Relaxed structures from a DFT study of P at the Σ7 (321)[-111] symmetric tilt grain boundary in fcc Rh

They can include metastable forms and reference structures, such as a clean host or a free molecule. Learned potentials proposed many of the starting structures, and made any amorphous part.

A periodic cell (1 P and 144 Rh atoms), relaxed in r2SCAN with the first 24 atoms held:
145
Lattice="8.7772 -4.1051 0 2.1943 8.2103 0 0 0 24.8754" pbc="T T T"
Rh 4.859 -0.434 0.525
Rh 2.664 3.671 0.525
Rh 9.247 3.671 0.525
Rh 2.851 1.184 0.847
Rh 9.433 1.184 0.847
Rh 7.239 5.289 0.847
Rh 9.316 -1.677 1.377
Rh 7.122 2.428 1.377
Rh 4.928 6.534 1.377
Rh 0.515 -0.152 1.903
Rh 7.097 -0.152 1.903
Rh 4.903 3.953 1.903
Rh 3.806 -0.152 22.973
Rh 1.611 3.953 22.973
Rh 8.194 3.953 22.973
Rh 6.025 -1.676 23.498
Rh 3.831 2.429 23.498
Rh 10.413 2.429 23.498
Rh 8.336 -2.921 24.029
Rh 6.142 1.184 24.029
Rh 3.947 5.289 24.029
Rh 1.568 -0.434 24.351
Rh 8.15 -0.434 24.351
Rh 5.956 3.671 24.351
Rh 7.14 -2.767 2.407
Rh 4.945 1.336 2.413
Rh 2.752 5.441 2.413
Rh 4.933 -1.326 2.939
Rh 2.738 2.776 2.937
Rh 9.322 2.773 2.934
Rh 2.738 0.143 3.395
Rh 9.32 0.144 3.394
Rh 7.124 4.251 3.39
Rh 0.557 1.619 3.914
Rh 7.137 1.619 3.921
Rh 4.944 5.721 3.923
Rh 7.142 -1.018 4.427
Rh 4.947 3.083 4.428
Rh 2.754 7.187 4.426
Rh 2.758 4.542 4.948
Rh 9.338 4.555 4.917
Rh 4.95 0.441 4.95
Rh 4.951 -2.204 5.448
Rh 2.757 1.897 5.445
Rh 9.34 1.897 5.439
Rh 2.752 -0.738 5.93
Rh 9.334 -0.738 5.928
Rh 7.137 3.376 5.923
Rh 0.571 0.74 6.449
Rh 7.149 0.748 6.463
Rh 4.957 4.851 6.47
Rh 7.142 -1.884 6.946
Rh 4.95 2.218 6.949
Rh 2.752 6.317 6.946
Rh 2.756 3.667 7.447
Rh 9.338 3.696 7.389
Rh 4.95 -0.429 7.451
Rh 9.346 1.025 7.947
Rh 2.763 1.029 7.97
Rh 7.147 5.14 7.975
Rh 9.352 -1.617 8.462
Rh 7.143 2.51 8.457
Rh 4.958 6.605 8.479
Rh 0.588 -0.127 8.968
Rh 7.163 -0.135 8.995
Rh 4.968 3.97 9.012
Rh 7.161 -2.767 9.454
Rh 4.969 1.336 9.463
Rh 2.794 5.418 9.45
Rh 9.329 2.824 9.884
Rh 4.948 -1.316 9.985
Rh 2.766 2.768 9.988
Rh 9.363 0.122 10.529
Rh 2.804 0.171 10.525
Rh 7.157 4.288 10.533
Rh 0.588 1.666 11.044
Rh 7.14 1.684 11.026
Rh 4.988 5.799 11.042
Rh 7.014 -1.189 11.543
Rh 2.735 7.1 11.489
Rh 4.862 2.91 11.567
Rh 5.037 0.429 11.911
P 9.499 1.948 11.943
Rh 2.887 4.516 11.901
Rh 9.407 4.577 11.9
Rh 8.225 0.338 13.018
Rh 1.741 0.451 12.985
Rh 6.084 4.54 12.978
Rh 3.738 -1.174 13.307
Rh 1.562 2.929 13.326
Rh 8.112 3.006 13.409
Rh 6.046 -2.439 13.823
Rh 3.868 1.67 13.823
Rh 1.718 5.711 13.935
Rh 6.029 0.144 14.388
Rh 3.864 4.24 14.365
Rh 10.451 4.264 14.364
Rh 8.221 -1.355 14.922
Rh 6.013 2.763 14.904
Rh 3.841 6.888 14.891
Rh 1.652 1.315 15.416
Rh 6.039 5.427 15.402
Rh 8.206 1.301 15.453
Rh 3.836 -0.15 15.88
Rh 1.636 3.936 15.903
Rh 8.231 3.961 15.899
Rh 6.025 -1.622 16.402
Rh 3.827 2.486 16.406
Rh 10.409 2.49 16.413
Rh 8.222 -3.097 16.919
Rh 6.019 1.019 16.911
Rh 3.832 5.126 16.9
Rh 1.637 -0.443 17.432
Rh 8.217 -0.449 17.443
Rh 6.022 3.668 17.427
Rh 1.636 2.199 17.937
Rh 8.22 2.208 17.937
Rh 6.024 6.31 17.925
Rh 3.838 0.734 18.413
Rh 1.647 4.84 18.415
Rh 8.227 4.843 18.418
Rh 6.022 -0.746 18.946
Rh 3.831 3.361 18.944
Rh 10.414 3.358 18.958
Rh 8.227 -2.219 19.434
Rh 6.032 1.891 19.428
Rh 3.839 5.994 19.427
Rh 1.642 0.428 19.935
Rh 8.226 0.432 19.932
Rh 6.033 4.537 19.927
Rh 3.837 -1.03 20.449
Rh 1.643 3.075 20.45
Rh 8.226 3.076 20.453
Rh 6.027 -2.494 20.958
Rh 3.834 1.611 20.953
Rh 1.641 5.714 20.956
Rh 6.02 0.14 21.478
Rh 3.826 4.243 21.478
Rh 10.409 4.244 21.486
Rh 8.216 -1.332 21.939
Rh 6.021 2.773 21.939
Rh 3.827 6.876 21.94
Rh 1.649 1.332 22.464
Rh 8.231 1.332 22.464
Rh 6.035 5.438 22.463

A periodic cell (1 P and 143 Rh atoms), relaxed in r2SCAN with the first 24 atoms held:
144
Lattice="8.7772 -4.1051 0 2.1943 8.2103 0 0 0 24.8754" pbc="T T T"
Rh 4.859 -0.434 0.525
Rh 2.664 3.671 0.525
Rh 9.247 3.671 0.525
Rh 2.851 1.184 0.847
Rh 9.433 1.184 0.847
Rh 7.239 5.289 0.847
Rh 9.316 -1.677 1.377
Rh 7.122 2.428 1.377
Rh 4.928 6.534 1.377
Rh 0.515 -0.152 1.903
Rh 7.097 -0.152 1.903
Rh 4.903 3.953 1.903
Rh 3.806 -0.152 22.973
Rh 1.611 3.953 22.973
Rh 8.194 3.953 22.973
Rh 6.025 -1.676 23.498
Rh 3.831 2.429 23.498
Rh 10.413 2.429 23.498
Rh 8.336 -2.921 24.029
Rh 6.142 1.184 24.029
Rh 3.947 5.289 24.029
Rh 1.568 -0.434 24.351
Rh 8.15 -0.434 24.351
Rh 5.956 3.671 24.351
Rh 7.128 -2.773 2.428
Rh 4.934 1.332 2.43
Rh 2.74 5.436 2.431
Rh 4.916 -1.33 2.948
Rh 2.723 2.774 2.948
Rh 9.307 2.775 2.95
Rh 2.719 0.14 3.418
Rh 9.301 0.141 3.413
Rh 7.107 4.249 3.416
Rh 0.532 1.615 3.94
Rh 7.115 1.617 3.941
Rh 4.92 5.723 3.946
Rh 7.113 -1.025 4.446
Rh 4.918 3.081 4.447
Rh 2.725 7.183 4.454
Rh 4.918 0.438 4.976
Rh 2.723 4.538 4.973
Rh 9.305 4.542 4.973
Rh 4.912 -2.202 5.477
Rh 2.72 1.896 5.474
Rh 9.303 1.894 5.473
Rh 2.711 -0.731 5.976
Rh 9.294 -0.739 5.961
Rh 7.098 3.367 5.961
Rh 0.521 0.741 6.491
Rh 7.106 0.743 6.493
Rh 4.907 4.85 6.496
Rh 7.092 -1.891 6.977
Rh 4.898 2.216 6.986
Rh 2.708 6.311 6.985
Rh 4.906 -0.423 7.496
Rh 2.702 3.669 7.494
Rh 9.289 3.665 7.481
Rh 2.704 1.035 8.019
Rh 9.285 1.021 8.015
Rh 7.087 5.137 8.001
Rh 9.276 -1.614 8.505
Rh 7.087 2.492 8.516
Rh 4.893 6.591 8.526
Rh 0.518 -0.158 9.028
Rh 7.094 -0.129 9.042
Rh 4.896 3.961 9.033
Rh 7.092 -2.773 9.497
Rh 4.887 1.363 9.531
Rh 2.684 5.403 9.556
Rh 4.89 -1.316 10.028
Rh 9.271 2.767 10.021
Rh 2.655 2.784 10.066
Rh 2.733 0.138 10.543
Rh 7.118 4.261 10.519
Rh 9.274 0.131 10.565
Rh 0.486 1.622 11.037
Rh 7.087 1.711 11.104
Rh 4.909 5.739 11.108
Rh 6.982 -1.17 11.608
Rh 2.596 7.035 11.594
Rh 4.696 3.011 11.675
Rh 4.976 0.463 11.916
Rh 9.344 4.543 11.908
P 2.951 4.712 11.933
Rh 1.752 0.467 12.943
Rh 8.321 0.441 12.966
Rh 1.72 3.072 12.976
Rh 6.232 4.539 12.958
Rh 3.763 -1.194 13.296
Rh 8.175 2.902 13.323
Rh 1.736 5.731 13.748
Rh 6.093 -2.415 13.846
Rh 3.876 1.627 13.874
Rh 6.103 0.158 14.328
Rh 3.939 4.256 14.255
Rh 10.492 4.253 14.303
Rh 8.299 -1.326 14.838
Rh 3.87 6.895 14.85
Rh 6.072 2.773 14.864
Rh 1.679 1.34 15.349
Rh 8.283 1.308 15.393
Rh 6.083 5.434 15.388
Rh 1.716 3.954 15.807
Rh 3.884 -0.146 15.854
Rh 8.277 3.956 15.851
Rh 6.08 -1.609 16.374
Rh 3.871 2.49 16.372
Rh 10.458 2.491 16.351
Rh 8.263 -3.08 16.857
Rh 6.065 1.023 16.877
Rh 3.872 5.128 16.852
Rh 1.671 -0.434 17.391
Rh 8.264 -0.441 17.391
Rh 6.057 3.666 17.402
Rh 1.669 2.208 17.893
Rh 8.254 2.206 17.902
Rh 6.066 6.313 17.899
Rh 3.87 0.74 18.386
Rh 1.681 4.84 18.362
Rh 8.261 4.843 18.385
Rh 6.057 -0.743 18.925
Rh 3.857 3.367 18.919
Rh 10.44 3.362 18.913
Rh 8.255 -2.215 19.4
Rh 6.059 1.892 19.409
Rh 3.866 6.003 19.391
Rh 1.667 0.435 19.903
Rh 8.252 0.43 19.902
Rh 6.055 4.539 19.908
Rh 3.859 -1.024 20.429
Rh 1.665 3.08 20.428
Rh 8.247 3.077 20.43
Rh 6.047 -2.494 20.939
Rh 3.851 1.614 20.936
Rh 1.659 5.715 20.927
Rh 6.034 0.141 21.467
Rh 3.838 4.248 21.464
Rh 10.421 4.241 21.461
Rh 8.229 -1.333 21.924
Rh 6.033 2.775 21.927
Rh 3.84 6.879 21.921
Rh 1.654 1.331 22.446
Rh 8.24 1.331 22.445
Rh 6.043 5.438 22.449

A periodic cell (1 P and 143 Rh atoms), relaxed in r2SCAN with the first 24 atoms held:
144
Lattice="8.7772 -4.1051 0 2.1943 8.2103 0 0 0 24.8754" pbc="T T T"
Rh 4.859 -0.434 0.525
Rh 2.664 3.671 0.525
Rh 9.247 3.671 0.525
Rh 2.851 1.184 0.847
Rh 9.433 1.184 0.847
Rh 7.239 5.289 0.847
Rh 9.316 -1.677 1.377
Rh 7.122 2.428 1.377
Rh 4.928 6.534 1.377
Rh 0.515 -0.152 1.903
Rh 7.097 -0.152 1.903
Rh 4.903 3.953 1.903
Rh 3.806 -0.152 22.973
Rh 1.611 3.953 22.973
Rh 8.194 3.953 22.973
Rh 6.025 -1.676 23.498
Rh 3.831 2.429 23.498
Rh 10.413 2.429 23.498
Rh 8.336 -2.921 24.029
Rh 6.142 1.184 24.029
Rh 3.947 5.289 24.029
Rh 1.568 -0.434 24.351
Rh 8.15 -0.434 24.351
Rh 5.956 3.671 24.351
Rh 7.14 -2.766 2.425
Rh 4.946 1.339 2.423
Rh 2.752 5.445 2.422
Rh 4.935 -1.32 2.949
Rh 2.74 2.784 2.945
Rh 9.322 2.782 2.946
Rh 2.739 0.153 3.41
Rh 9.321 0.153 3.403
Rh 7.126 4.257 3.406
Rh 0.557 1.626 3.939
Rh 7.14 1.627 3.938
Rh 4.946 5.733 3.938
Rh 7.143 -1.009 4.443
Rh 4.952 3.096 4.441
Rh 2.755 7.198 4.438
Rh 4.953 0.456 4.968
Rh 2.759 4.561 4.962
Rh 9.339 4.558 4.958
Rh 4.953 -2.193 5.47
Rh 2.766 1.928 5.467
Rh 9.343 1.913 5.47
Rh 2.751 -0.72 5.95
Rh 9.334 -0.714 5.943
Rh 7.144 3.386 5.952
Rh 0.57 0.768 6.471
Rh 7.154 0.765 6.492
Rh 4.958 4.871 6.498
Rh 7.142 -1.873 6.97
Rh 4.959 2.247 6.973
Rh 2.753 6.342 6.973
Rh 4.95 -0.412 7.473
Rh 2.759 3.709 7.473
Rh 9.344 3.695 7.469
Rh 2.766 1.066 7.972
Rh 9.344 1.065 8.003
Rh 7.152 5.147 8.006
Rh 9.346 -1.575 8.481
Rh 7.158 2.523 8.514
Rh 4.955 6.628 8.505
Rh 0.595 -0.091 8.998
Rh 7.161 -0.116 9.032
Rh 4.977 4.021 9.074
Rh 7.166 -2.758 9.493
Rh 4.982 1.376 9.481
Rh 2.775 5.495 9.517
Rh 4.947 -1.314 10.008
Rh 2.769 2.821 9.994
Rh 9.401 2.789 10.058
Rh 2.82 0.223 10.464
Rh 9.371 0.178 10.541
Rh 7.201 4.292 10.573
Rh 0.586 1.735 10.989
Rh 7.155 1.691 11.06
Rh 4.902 5.923 11.112
Rh 7.022 -1.191 11.595
Rh 4.83 2.917 11.603
P 2.249 6.76 11.818
Rh 5.024 0.436 11.899
Rh 2.818 4.526 11.939
Rh 9.518 4.526 11.93
Rh 1.531 0.066 12.7
Rh 8.278 0.418 12.968
Rh 6.067 4.558 12.953
Rh 1.482 2.781 13.221
Rh 8.081 2.931 13.281
Rh 3.761 -1.153 13.351
Rh 6.04 -2.479 13.803
Rh 3.782 1.602 13.786
Rh 1.605 5.744 13.855
Rh 6.036 0.118 14.329
Rh 3.829 4.213 14.339
Rh 10.416 4.219 14.395
Rh 5.985 2.744 14.829
Rh 8.217 -1.361 14.855
Rh 3.818 6.842 14.877
Rh 1.625 1.271 15.335
Rh 8.205 1.301 15.386
Rh 6.014 5.402 15.385
Rh 1.626 3.911 15.848
Rh 3.826 -0.165 15.858
Rh 8.192 3.924 15.855
Rh 3.807 2.453 16.348
Rh 6.017 -1.644 16.363
Rh 10.399 2.454 16.391
Rh 8.202 -3.111 16.881
Rh 6.007 1.002 16.874
Rh 3.81 5.087 16.883
Rh 1.62 -0.467 17.397
Rh 8.204 -0.461 17.399
Rh 6.005 3.642 17.398
Rh 1.622 2.172 17.891
Rh 8.204 2.185 17.907
Rh 6.011 6.29 17.904
Rh 3.826 0.717 18.387
Rh 1.633 4.817 18.391
Rh 8.212 4.823 18.389
Rh 6.012 -0.762 18.917
Rh 3.817 3.338 18.918
Rh 10.402 3.345 18.929
Rh 8.215 -2.232 19.404
Rh 6.021 1.874 19.407
Rh 3.829 5.977 19.411
Rh 1.637 0.416 19.907
Rh 8.216 0.415 19.909
Rh 6.024 4.521 19.907
Rh 3.83 -1.04 20.434
Rh 1.633 3.056 20.424
Rh 8.218 3.064 20.435
Rh 6.023 -2.504 20.938
Rh 3.829 1.602 20.94
Rh 1.634 5.702 20.937
Rh 6.014 0.13 21.465
Rh 3.819 4.233 21.463
Rh 10.403 4.236 21.468
Rh 8.212 -1.339 21.93
Rh 6.017 2.766 21.93
Rh 3.823 6.87 21.929
Rh 1.645 1.325 22.449
Rh 8.227 1.325 22.448
Rh 6.033 5.43 22.446

A periodic cell (1 P and 143 Rh atoms), relaxed in r2SCAN with the first 24 atoms held:
144
Lattice="8.7772 -4.1051 0 2.1943 8.2103 0 0 0 24.8754" pbc="T T T"
Rh 4.859 -0.434 0.525
Rh 2.664 3.671 0.525
Rh 9.247 3.671 0.525
Rh 2.851 1.184 0.847
Rh 9.433 1.184 0.847
Rh 7.239 5.289 0.847
Rh 9.316 -1.677 1.377
Rh 7.122 2.428 1.377
Rh 4.928 6.534 1.377
Rh 0.515 -0.152 1.903
Rh 7.097 -0.152 1.903
Rh 4.903 3.953 1.903
Rh 3.806 -0.152 22.973
Rh 1.611 3.953 22.973
Rh 8.194 3.953 22.973
Rh 6.025 -1.676 23.498
Rh 3.831 2.429 23.498
Rh 10.413 2.429 23.498
Rh 8.336 -2.921 24.029
Rh 6.142 1.184 24.029
Rh 3.947 5.289 24.029
Rh 1.568 -0.434 24.351
Rh 8.15 -0.434 24.351
Rh 5.956 3.671 24.351
Rh 7.143 -2.78 2.43
Rh 4.948 1.329 2.423
Rh 2.754 5.432 2.425
Rh 4.94 -1.338 2.948
Rh 2.744 2.769 2.951
Rh 9.327 2.766 2.954
Rh 2.742 0.131 3.405
Rh 9.324 0.131 3.403
Rh 7.131 4.234 3.407
Rh 0.564 1.6 3.938
Rh 7.146 1.603 3.935
Rh 4.951 5.706 3.933
Rh 7.151 -1.037 4.443
Rh 4.959 3.064 4.444
Rh 2.762 7.168 4.443
Rh 4.96 0.419 4.964
Rh 2.768 4.523 4.964
Rh 9.349 4.52 4.973
Rh 4.962 -2.231 5.461
Rh 2.767 1.875 5.469
Rh 9.35 1.874 5.478
Rh 2.759 -0.764 5.946
Rh 9.351 -0.752 5.939
Rh 7.153 3.342 5.954
Rh 0.581 0.705 6.487
Rh 7.168 0.718 6.495
Rh 4.978 4.823 6.492
Rh 7.162 -1.919 6.958
Rh 4.969 2.185 6.973
Rh 2.765 6.276 6.974
Rh 4.961 -0.468 7.469
Rh 2.782 3.645 7.471
Rh 9.364 3.636 7.487
Rh 2.781 0.985 7.985
Rh 9.366 0.988 8.03
Rh 7.161 5.102 8.002
Rh 9.352 -1.651 8.487
Rh 7.193 2.471 8.521
Rh 4.962 6.564 8.496
Rh 7.178 -0.175 9.023
Rh 5.017 3.929 9.03
Rh 0.594 -0.163 9.098
Rh 7.138 -2.798 9.459
Rh 4.997 1.291 9.482
Rh 2.784 5.363 9.503
Rh 4.96 -1.356 10.01
Rh 2.799 2.706 10.008
Rh 9.38 2.73 10.07
Rh 2.813 0.115 10.565
Rh 7.274 4.246 10.63
Rh 9.364 -0.081 10.684
P 0.775 1.592 10.755
Rh 7.184 1.635 11.029
Rh 4.992 5.729 11.014
Rh 7.031 -1.132 11.562
Rh 4.905 2.889 11.575
Rh 2.707 6.883 11.627
Rh 5.053 0.422 11.931
Rh 2.901 4.452 11.922
Rh 9.764 4.656 11.894
Rh 1.511 0.656 12.801
Rh 8.248 0.505 13.005
Rh 6.069 4.576 12.971
Rh 3.619 -1.121 13.247
Rh 8.152 3.051 13.208
Rh 1.52 3.097 13.428
Rh 6.023 -2.4 13.73
Rh 3.774 1.683 13.771
Rh 1.639 5.818 13.791
Rh 6.012 0.186 14.35
Rh 3.837 4.289 14.356
Rh 10.375 4.289 14.395
Rh 5.996 2.801 14.834
Rh 3.778 6.943 14.84
Rh 8.16 -1.29 14.877
Rh 1.603 1.363 15.359
Rh 8.188 1.381 15.381
Rh 5.995 5.485 15.357
Rh 3.796 -0.106 15.831
Rh 8.188 4.002 15.837
Rh 1.613 4.004 15.884
Rh 5.984 -1.583 16.36
Rh 3.807 2.514 16.356
Rh 10.38 2.526 16.373
Rh 8.186 -3.046 16.887
Rh 5.995 1.058 16.872
Rh 3.805 5.173 16.873
Rh 1.607 -0.405 17.395
Rh 8.188 -0.403 17.407
Rh 5.998 3.702 17.386
Rh 1.613 2.232 17.901
Rh 8.191 2.241 17.906
Rh 5.997 6.344 17.895
Rh 3.818 0.764 18.382
Rh 1.623 4.87 18.388
Rh 8.201 4.87 18.384
Rh 6 -0.72 18.915
Rh 3.81 3.39 18.908
Rh 10.39 3.385 18.922
Rh 8.206 -2.189 19.409
Rh 6.012 1.917 19.402
Rh 3.818 6.019 19.409
Rh 1.628 0.451 19.907
Rh 8.211 0.456 19.91
Rh 6.016 4.557 19.904
Rh 3.822 -1.012 20.431
Rh 1.63 3.092 20.43
Rh 8.211 3.095 20.436
Rh 6.016 -2.477 20.936
Rh 3.824 1.627 20.934
Rh 1.628 5.733 20.945
Rh 6.009 0.152 21.461
Rh 3.816 4.256 21.461
Rh 10.399 4.257 21.465
Rh 8.209 -1.321 21.93
Rh 6.013 2.782 21.928
Rh 3.821 6.887 21.929
Rh 1.643 1.337 22.447
Rh 6.031 5.441 22.447
Rh 8.225 1.338 22.452

A periodic cell (1 P and 143 Rh atoms), relaxed in r2SCAN with the first 24 atoms held:
144
Lattice="8.7772 -4.1051 0 2.1943 8.2103 0 0 0 24.8754" pbc="T T T"
Rh 4.859 -0.434 0.525
Rh 2.664 3.671 0.525
Rh 9.247 3.671 0.525
Rh 2.851 1.184 0.847
Rh 9.433 1.184 0.847
Rh 7.239 5.289 0.847
Rh 9.316 -1.677 1.377
Rh 7.122 2.428 1.377
Rh 4.928 6.534 1.377
Rh 0.515 -0.152 1.903
Rh 7.097 -0.152 1.903
Rh 4.903 3.953 1.903
Rh 3.806 -0.152 22.973
Rh 1.611 3.953 22.973
Rh 8.194 3.953 22.973
Rh 6.025 -1.676 23.498
Rh 3.831 2.429 23.498
Rh 10.413 2.429 23.498
Rh 8.336 -2.921 24.029
Rh 6.142 1.184 24.029
Rh 3.947 5.289 24.029
Rh 1.568 -0.434 24.351
Rh 8.15 -0.434 24.351
Rh 5.956 3.671 24.351
Rh 7.129 -2.771 2.431
Rh 4.937 1.334 2.428
Rh 2.744 5.442 2.426
Rh 2.726 2.78 2.947
Rh 9.308 2.781 2.943
Rh 4.922 -1.327 2.951
Rh 2.723 0.146 3.41
Rh 9.304 0.146 3.411
Rh 7.109 4.249 3.412
Rh 0.534 1.621 3.935
Rh 7.12 1.621 3.944
Rh 4.928 5.723 3.938
Rh 4.927 3.084 4.447
Rh 2.736 7.188 4.44
Rh 7.12 -1.019 4.451
Rh 4.926 0.441 4.97
Rh 9.31 4.547 4.975
Rh 2.73 4.551 4.97
Rh 4.925 -2.206 5.473
Rh 2.725 1.902 5.468
Rh 9.314 1.914 5.453
Rh 2.726 -0.733 5.958
Rh 9.298 -0.735 5.95
Rh 7.108 3.367 5.97
Rh 0.526 0.73 6.471
Rh 7.116 0.746 6.501
Rh 4.925 4.858 6.496
Rh 7.107 -1.882 6.991
Rh 4.905 2.218 6.98
Rh 2.72 6.334 6.976
Rh 4.912 -0.425 7.484
Rh 2.726 3.684 7.461
Rh 9.296 3.682 7.503
Rh 2.698 1.035 7.993
Rh 9.29 1.051 7.99
Rh 7.112 5.154 8.007
Rh 9.274 -1.621 8.501
Rh 7.089 2.508 8.521
Rh 4.922 6.62 8.512
Rh 0.507 -0.116 9.044
Rh 4.919 3.986 9.043
Rh 7.137 -0.126 9.122
Rh 4.903 1.338 9.488
Rh 2.723 5.469 9.501
Rh 7.09 -2.757 9.553
Rh 4.902 -1.314 10.039
Rh 2.697 2.804 10.003
P 9.516 0.074 10.115
Rh 9.26 2.732 10.102
Rh 2.703 0.183 10.521
Rh 7.132 4.286 10.547
Rh 6.986 1.732 11.058
Rh 0.487 1.812 11.127
Rh 4.921 5.798 11.089
Rh 4.746 2.959 11.609
Rh 2.627 7.087 11.595
Rh 6.88 -1.151 11.794
Rh 4.912 0.464 11.907
Rh 2.775 4.585 11.92
Rh 9.363 4.541 11.963
Rh 8.845 0.428 12.219
Rh 1.752 0.45 12.963
Rh 6.147 4.501 12.965
Rh 8.099 2.747 13.2
Rh 3.734 -1.224 13.288
Rh 1.66 2.912 13.398
Rh 6.035 -2.46 13.882
Rh 3.884 1.651 13.858
Rh 1.676 5.771 13.874
Rh 6.126 0.133 14.265
Rh 3.901 4.245 14.326
Rh 10.485 4.247 14.335
Rh 8.266 -1.316 14.795
Rh 6.074 2.741 14.864
Rh 3.854 6.864 14.861
Rh 8.257 1.294 15.341
Rh 1.679 1.3 15.406
Rh 6.067 5.411 15.395
Rh 3.885 -0.168 15.847
Rh 8.267 3.936 15.822
Rh 1.669 3.95 15.87
Rh 6.069 -1.615 16.368
Rh 3.873 2.478 16.38
Rh 10.44 2.485 16.373
Rh 8.248 -3.081 16.863
Rh 6.059 1.003 16.863
Rh 3.859 5.113 16.881
Rh 1.674 -0.451 17.404
Rh 8.245 -0.449 17.386
Rh 6.054 3.65 17.402
Rh 1.661 2.2 17.91
Rh 8.243 2.194 17.888
Rh 6.051 6.3 17.909
Rh 3.864 0.73 18.39
Rh 1.665 4.839 18.392
Rh 8.251 4.836 18.377
Rh 6.048 -0.749 18.919
Rh 3.85 3.355 18.928
Rh 10.436 3.366 18.913
Rh 8.245 -2.219 19.407
Rh 6.052 1.882 19.406
Rh 3.856 5.989 19.409
Rh 1.662 0.425 19.91
Rh 8.244 0.424 19.905
Rh 6.049 4.53 19.909
Rh 3.854 -1.034 20.434
Rh 1.658 3.075 20.435
Rh 8.242 3.07 20.417
Rh 6.042 -2.5 20.934
Rh 3.848 1.606 20.941
Rh 1.654 5.717 20.938
Rh 6.029 0.135 21.467
Rh 3.835 4.242 21.468
Rh 10.417 4.241 21.465
Rh 8.224 -1.334 21.927
Rh 6.033 2.77 21.926
Rh 3.835 6.876 21.929
Rh 1.653 1.329 22.448
Rh 8.236 1.329 22.445
Rh 6.042 5.434 22.45

A periodic cell (1 P and 144 Rh atoms), relaxed in r2SCAN with the first 24 atoms held:
145
Lattice="8.7772 -4.1051 0 2.1943 8.2103 0 0 0 24.8754" pbc="T T T"
Rh 4.859 -0.434 0.525
Rh 2.664 3.671 0.525
Rh 9.247 3.671 0.525
Rh 2.851 1.184 0.847
Rh 9.433 1.184 0.847
Rh 7.239 5.289 0.847
Rh 9.316 -1.677 1.377
Rh 7.122 2.428 1.377
Rh 4.928 6.534 1.377
Rh 0.515 -0.152 1.903
Rh 7.097 -0.152 1.903
Rh 4.903 3.953 1.903
Rh 3.806 -0.152 22.973
Rh 1.611 3.953 22.973
Rh 8.194 3.953 22.973
Rh 6.025 -1.676 23.498
Rh 3.831 2.429 23.498
Rh 10.413 2.429 23.498
Rh 8.336 -2.921 24.029
Rh 6.142 1.184 24.029
Rh 3.947 5.289 24.029
Rh 1.568 -0.434 24.351
Rh 8.15 -0.434 24.351
Rh 5.956 3.671 24.351
Rh 7.141 -2.761 2.411
Rh 4.944 1.35 2.392
Rh 2.75 5.449 2.409
Rh 4.935 -1.319 2.933
Rh 2.737 2.79 2.936
Rh 9.322 2.79 2.935
Rh 2.737 0.162 3.384
Rh 9.319 0.159 3.399
Rh 7.127 4.267 3.393
Rh 0.554 1.635 3.922
Rh 7.135 1.638 3.9
Rh 4.941 5.741 3.913
Rh 7.142 -1.007 4.43
Rh 4.946 3.109 4.418
Rh 2.751 7.21 4.422
Rh 4.947 0.476 4.905
Rh 2.752 4.569 4.944
Rh 9.338 4.566 4.947
Rh 4.95 -2.18 5.437
Rh 2.756 1.926 5.441
Rh 9.335 1.927 5.439
Rh 2.747 -0.699 5.906
Rh 9.331 -0.71 5.931
Rh 7.138 3.4 5.925
Rh 7.156 0.783 6.425
Rh 0.565 0.779 6.471
Rh 4.95 4.881 6.451
Rh 4.953 2.254 6.93
Rh 2.751 6.358 6.937
Rh 7.145 -1.861 6.957
Rh 4.96 -0.367 7.366
Rh 2.756 3.706 7.443
Rh 9.338 3.709 7.445
Rh 7.15 5.177 7.948
Rh 2.753 1.075 7.966
Rh 9.356 1.076 7.951
Rh 4.923 6.652 8.427
Rh 9.346 -1.575 8.469
Rh 7.158 2.543 8.458
Rh 0.566 -0.093 8.994
Rh 7.154 -0.062 9
Rh 4.978 4.014 8.991
Rh 4.948 1.411 9.446
Rh 2.822 5.481 9.437
Rh 7.127 -2.729 9.547
Rh 4.835 -1.173 9.773
Rh 2.77 2.827 9.982
Rh 9.359 2.817 9.979
Rh 2.77 0.211 10.526
Rh 9.461 0.259 10.499
Rh 7.162 4.272 10.518
Rh 7.155 1.76 11.049
Rh 5.014 5.831 11.05
P 7.598 -0.935 11.079
Rh 0.6 1.712 11.072
Rh 4.862 3.028 11.527
Rh 2.723 7.054 11.511
Rh 5.762 -1.841 11.908
Rh 4.982 0.562 11.887
Rh 2.864 4.575 11.9
Rh 9.489 4.385 12.022
Rh 8.223 0.282 12.908
Rh 1.722 0.411 12.995
Rh 6.115 4.537 13.009
Rh 8.072 2.819 13.316
Rh 1.598 2.94 13.346
Rh 3.746 -1.129 13.383
Rh 1.631 5.711 13.82
Rh 3.855 1.633 13.852
Rh 6.113 -2.658 14.139
Rh 3.865 4.226 14.35
Rh 6.028 0.044 14.367
Rh 10.486 4.179 14.417
Rh 8.24 -1.382 14.905
Rh 6.024 2.718 14.886
Rh 3.825 6.819 14.88
Rh 8.222 1.249 15.398
Rh 1.656 1.289 15.417
Rh 6.033 5.364 15.453
Rh 3.832 -0.188 15.896
Rh 1.652 3.923 15.884
Rh 8.224 3.83 15.971
Rh 10.418 2.423 16.41
Rh 3.838 2.453 16.394
Rh 6.032 -1.652 16.468
Rh 8.227 -3.131 16.926
Rh 6.028 0.974 16.904
Rh 3.837 5.089 16.907
Rh 1.635 -0.476 17.429
Rh 8.225 -0.478 17.442
Rh 6.024 3.616 17.448
Rh 1.64 2.177 17.933
Rh 6.027 6.281 17.942
Rh 8.224 2.142 17.959
Rh 3.839 0.71 18.413
Rh 1.65 4.803 18.422
Rh 8.234 4.802 18.443
Rh 3.832 3.332 18.947
Rh 6.028 -0.768 18.966
Rh 10.418 3.326 18.95
Rh 8.233 -2.244 19.44
Rh 6.032 1.857 19.434
Rh 3.842 5.97 19.43
Rh 1.648 0.408 19.929
Rh 8.23 0.396 19.949
Rh 6.033 4.512 19.937
Rh 3.841 -1.044 20.454
Rh 8.227 3.047 20.456
Rh 1.646 3.053 20.456
Rh 6.03 -2.512 20.961
Rh 3.836 1.596 20.957
Rh 1.644 5.698 20.958
Rh 6.021 0.128 21.493
Rh 3.826 4.231 21.48
Rh 10.411 4.228 21.482
Rh 8.214 -1.349 21.947
Rh 6.021 2.762 21.942
Rh 3.829 6.868 21.939
Rh 1.649 1.323 22.464
Rh 8.232 1.324 22.469
Rh 6.036 5.431 22.463
